Relaxed surfaces of ScBiSe3 (Pnma)

Miller indices refer to the conventional cell with roughly a = 9.6 Å, b = 4.0 Å, c = 14.2 Å. A slab's termination, or an adsorbate's site, needn't be the most stable one. Unless it was free, the lattice is the bulk crystal's, which may come from another functional.

A (001) slab (4 Bi, 4 Sc and 12 Se atoms), relaxed in r2SCAN:
20
Lattice="4.0001 0 0 0 9.8958 0 0 0 27.5704" pbc="T T F"
Se 3 6.873 7.414
Bi 1 5.308 8.506
Se 1 9.888 8.712
Sc 3 8.441 9.682
Se 3 3.292 10.047
Sc 1 1.493 10.846
Se 1 6.712 10.788
Se 3 0.058 11.901
Bi 3 4.573 12.553
Se 1 2.842 13.275
Se 1 7.79 14.295
Bi 3 9.521 15.018
Se 3 5.006 15.67
Sc 1 6.441 16.724
Se 1 1.764 16.782
Se 3 8.239 17.524
Sc 3 3.493 17.888
Se 1 4.94 18.858
Bi 1 0.36 19.065
Se 3 1.925 20.156
